Relaxed structures from a DFT study of gaseous AlMe2(acac); name: (acetylacetonato)dimethylaluminium

They can include metastable forms and fragments. An ion may have rearranged or come apart. Learned potentials proposed many of the starting structures.

The cation of AlMe2(acac) (1 Al, 7 C, 13 H and 2 O atoms, charge +1, doublet), relaxed in ωB97X-D3(BJ):
23
pbc="F F F"
Al -0.051 0.085 -1.329
C -0.162 -0.373 -3.199
H -0.247 -1.471 -3.271
H -1.046 0.077 -3.674
H 0.739 -0.057 -3.746
C 0.097 2.322 -1.519
H 1.013 2.425 -2.112
H -0.854 2.552 -2.013
H 0.166 2.49 -0.436
C -2.488 -0.46 1.886
C -1.221 -0.374 1.104
O -1.363 -0.098 -0.161
C 0.031 -0.586 1.698
C 1.246 -0.548 0.999
C 2.551 -0.812 1.67
O 1.317 -0.288 -0.276
H -3.042 0.486 1.778
H -2.311 -0.671 2.947
H -3.118 -1.252 1.449
H 0.061 -0.813 2.763
H 3.22 0.047 1.505
H 2.438 -0.996 2.745
H 3.025 -1.684 1.192

The anion of AlMe2(acac) (1 Al, 7 C, 13 H and 2 O atoms, charge -1, doublet), relaxed in ωB97X-D3(BJ):
23
pbc="F F F"
Al 0.49 -0.395 1.207
C 1.881 -1.821 1.304
H 2.811 -1.457 1.78
H 1.535 -2.692 1.892
H 2.149 -2.191 0.297
C -0.031 0.302 2.999
H 0.833 0.74 3.535
H -0.802 1.09 2.919
H -0.442 -0.497 3.645
C -2.522 -1.195 -1.475
C -1.321 -0.515 -0.877
O -0.955 -0.994 0.324
C -0.648 0.531 -1.523
C 0.471 1.221 -1.035
C 1.129 2.337 -1.799
O 1.045 0.947 0.149
H -3.4 -1.101 -0.808
H -2.338 -2.28 -1.602
H -2.785 -0.77 -2.457
H -1.033 0.839 -2.501
H 0.623 2.527 -2.759
H 1.123 3.274 -1.209
H 2.191 2.101 -2.004
